Relaxed crystal structures

LiCdP (Pnma), relaxed in r2SCAN:
{"group": "Pnma", "cell": {"a": 8.712, "b": 4.319, "c": 6.108}, "sites": [["Li", "4c", 0.1192, 0.25, 0.4944], ["Cd", "4c", 0.1428, 0.25, -0.0093], ["P", "4c", 0.3804, 0.25, 0.2515]]}

LiCdP (R-3m), relaxed in r2SCAN:
{"group": "R-3m", "cell": {"a": 4.317, "c": 42.603}, "sites": [["Li", "6c", 0, 0, 0.0663], ["Li", "6c", 0, 0, 0.1855], ["Cd", "6c", 0, 0, 0.3091], ["Cd", "6c", 0, 0, 0.4412], ["P", "6c", 0, 0, 0.1258], ["P", "6c", 0, 0, 0.3759]]}

CaCd2In2P4 (P-3m1), relaxed in r2SCAN:
{"group": "P-3m1", "cell": {"a": 4.241, "c": 14.158}, "sites": [["Ca", "1a", 0, 0, 0], ["Cd", "2d", "1/3", "2/3", 0.4076], ["In", "2d", "1/3", "2/3", 0.7983], ["P", "2d", "1/3", "2/3", 0.1233], ["P", "2d", "1/3", "2/3", 0.6221]]}

Li2CaCd4P4 (R-3m), relaxed in r2SCAN:
{"group": "R-3m", "cell": {"a": 4.295, "c": 42.593}, "sites": [["Ca", "3b", 0, 0, 0.5], ["Li", "6c", 0, 0, 0.0666], ["Cd", "6c", 0, 0, 0.3576], ["Cd", "6c", 0, 0, 0.2255], ["P", "6c", 0, 0, 0.1262], ["P", "6c", 0, 0, 0.2906]]}

Ca2Cd3GeP2 (P63/mmc), relaxed in r2SCAN:
{"group": "P6_3/mmc", "cell": {"a": 4.403, "c": 22.157}, "sites": [["Ca", "4e", 0, 0, 0.1549], ["Cd", "4f", "1/3", "2/3", 0.9559], ["Cd", "2c", "1/3", "2/3", 0.25], ["Ge", "2d", "1/3", "2/3", 0.75], ["P", "4f", "1/3", "2/3", 0.0806]]}

Li3MgCd2P3 (C2/m), relaxed in r2SCAN:
{"group": "C2/m", "cell": {"a": 14.253, "b": 4.287, "c": 12.183, "beta": 114.99}, "sites": [["Li", "4i", 0.4936, 0, 0.3779], ["Li", "4i", 0.1715, 0, 0.9674], ["Li", "4i", 0.163, 0, 0.1949], ["Mg", "4i", 0.1602, 0, 0.4502], ["Cd", "4i", 0.5035, 0, 0.1337], ["Cd", "4i", 0.1734, 0, 0.7185], ["P", "4i", -0.0023, 0, 0.2554], ["P", "4i", 0.6636, 0, 0.0801], ["P", "4i", 0.6704, 0, 0.5782]]}

NaMg2Cd2P3 (R-3m), relaxed in PBEsol:
{"group": "R-3m", "cell": {"a": 4.29, "c": 32.363}, "sites": [["Na", "3b", 0, 0, 0.5], ["Cd", "6c", 0, 0, 0.2996], ["Mg", "6c", 0, 0, 0.0945], ["P", "3a", 0, 0, 0], ["P", "6c", 0, 0, 0.2216]]}

NaMg2Cd2P3 (R-3m), relaxed in PBEsol:
{"group": "R-3m", "cell": {"a": 4.268, "c": 32.953}, "sites": [["Na", "3b", 0, 0, 0.5], ["Mg", "6c", 0, 0, 0.2999], ["Cd", "6c", 0, 0, 0.0953], ["P", "3a", 0, 0, 0], ["P", "6c", 0, 0, 0.2234]]}

NaMgCd3P3 (P21/m), relaxed in r2SCAN:
{"group": "P2_1/m", "cell": {"a": 7.526, "b": 4.312, "c": 11.369, "beta": 103.43}, "sites": [["Na", "2e", 0.7202, 0.25, 0.505], ["Mg", "2e", 0.5344, 0.25, 0.8994], ["Cd", "2e", 0.9271, 0.25, 0.1], ["Cd", "2e", 0.3464, 0.25, 0.2735], ["Cd", "2e", 0.1411, 0.25, 0.6818], ["P", "2e", 0.2638, 0.25, 0.0111], ["P", "2e", 0.0369, 0.25, 0.3321], ["P", "2e", 0.4704, 0.25, 0.6715]]}

NaMgCd3P3 (P21/m), relaxed in PBEsol:
{"group": "P2_1/m", "cell": {"a": 7.449, "b": 4.285, "c": 11.277, "beta": 103.36}, "sites": [["Na", "2e", 0.7247, 0.25, 0.504], ["Mg", "2e", 0.5347, 0.25, 0.8988], ["Cd", "2e", 0.9285, 0.25, 0.0996], ["Cd", "2e", 0.345, 0.25, 0.2717], ["Cd", "2e", 0.1439, 0.25, 0.6874], ["P", "2e", 0.2607, 0.25, 0.0109], ["P", "2e", 0.0358, 0.25, 0.3327], ["P", "2e", 0.4719, 0.25, 0.6697]]}

Na3Mg2Cd4P5 (R-3m), relaxed in r2SCAN:
{"group": "R-3m", "cell": {"a": 4.326, "c": 57.998}, "sites": [["Na", "3b", 0, 0, 0.5], ["Na", "6c", 0, 0, 0.4281], ["Mg", "6c", 0, 0, 0.3145], ["Cd", "6c", 0, 0, 0.0552], ["Cd", "6c", 0, 0, 0.2024], ["P", "3a", 0, 0, 0], ["P", "6c", 0, 0, 0.2711], ["P", "6c", 0, 0, 0.1308]]}

Li7Cd4In2P7 (Cm), relaxed in r2SCAN:
{"group": "Cm", "cell": {"a": 14.219, "b": 4.264, "c": 12.977, "beta": 95.25}, "sites": [["In", "2a", 0, 0, 0], ["In", "2a", 0.4931, 0, 0.5015], ["Cd", "2a", 0.7648, 0, 0.6306], ["Cd", "2a", 0.7089, 0, 0.8628], ["Cd", "2a", 0.2813, 0, 0.1413], ["Cd", "2a", 0.2079, 0, 0.3713], ["Li", "2a", 0.9266, 0, 0.228], ["Li", "2a", 0.8494, 0, 0.4209], ["Li", "2a", 0.6385, 0, 0.0786], ["Li", "2a", 0.5635, 0, 0.2744], ["Li", "2a", 0.4169, 0, 0.7226], ["Li", "2a", 0.3502, 0, 0.9223], ["Li", "2a", 0.0734, 0, 0.752], ["P", "2a", 0.3865, 0, 0.3238], ["P", "2a", 0.248, 0, 0.7547], ["P", "2a", 0.1013, 0, 0.1743], ["P", "2a", 0.9473, 0, 0.6025], ["P", "2a", 0.8232, 0, 0.0372], ["P", "2a", 0.6627, 0, 0.4574], ["P", "2a", 0.5295, 0, 0.8914]]}

Na3Mg2Cd4P5 (R-3m), relaxed in r2SCAN:
{"group": "R-3m", "cell": {"a": 4.378, "c": 54.996}, "sites": [["Na", "3b", 0, 0, 0.5], ["Na", "6c", 0, 0, 0.4336], ["Cd", "6c", 0, 0, 0.3131], ["Cd", "6c", 0, 0, 0.0596], ["Mg", "6c", 0, 0, 0.1912], ["P", "3a", 0, 0, 0], ["P", "6c", 0, 0, 0.266], ["P", "6c", 0, 0, 0.1369]]}

Na3Mg2Cd4P5 (P3m1), relaxed in r2SCAN:
{"group": "P3m1", "cell": {"a": 4.376, "c": 18.746}, "sites": [["Na", "1c", "2/3", "1/3", 0.2927], ["Na", "1c", "2/3", "1/3", 0.6182], ["Na", "1b", "1/3", "2/3", 0.7188], ["Mg", "1b", "1/3", "2/3", 0.0484], ["Mg", "1c", "2/3", "1/3", 0.9319], ["Cd", "1a", 0, 0, 0.1914], ["Cd", "1a", 0, 0, 0.832], ["Cd", "1b", "1/3", "2/3", 0.4053], ["Cd", "1a", 0, 0, 0.5144], ["P", "1a", 0, 0, -0.0179], ["P", "1b", "1/3", "2/3", 0.1789], ["P", "1c", "2/3", "1/3", 0.7946], ["P", "1a", 0, 0, 0.37], ["P", "1b", "1/3", "2/3", 0.5625]]}

LiMg2Cd2P3 (P21/m), relaxed in PBEsol:
{"group": "P2_1/m", "cell": {"a": 7.384, "b": 4.262, "c": 10.84, "beta": 91.08}, "sites": [["Li", "2e", 0.6211, 0.25, 0.4363], ["Mg", "2e", 0.927, 0.25, 0.1007], ["Mg", "2e", 0.5871, 0.25, 0.8969], ["Cd", "2e", 0.2516, 0.25, 0.3256], ["Cd", "2e", 0.2284, 0.25, 0.7251], ["P", "2e", 0.2528, 0.25, -0.0003], ["P", "2e", 0.9214, 0.25, 0.3331], ["P", "2e", 0.5621, 0.25, 0.6636]]}

NaMgCd3P3 (R3m), relaxed in r2SCAN:
{"group": "R3m", "cell": {"a": 4.33, "c": 33.148}, "sites": [["Na", "3a", 0, 0, 0], ["Mg", "3a", 0, 0, 0.2058], ["Cd", "3a", 0, 0, 0.3994], ["Cd", "3a", 0, 0, 0.5984], ["Cd", "3a", 0, 0, 0.8063], ["P", "3a", 0, 0, 0.2825], ["P", "3a", 0, 0, 0.5098], ["P", "3a", 0, 0, 0.7291]]}

NaMgCd3P3 (R-3m), relaxed in r2SCAN:
{"group": "R-3m", "cell": {"a": 4.324, "c": 66.421}, "sites": [["Na", "3a", 0, 0, 0], ["Na", "3b", 0, 0, 0.5], ["Mg", "6c", 0, 0, 0.1003], ["Cd", "6c", 0, 0, 0.701], ["Cd", "6c", 0, 0, 0.7985], ["Cd", "6c", 0, 0, 0.4005], ["P", "6c", 0, 0, 0.7514], ["P", "6c", 0, 0, 0.1382], ["P", "6c", 0, 0, 0.3614]]}
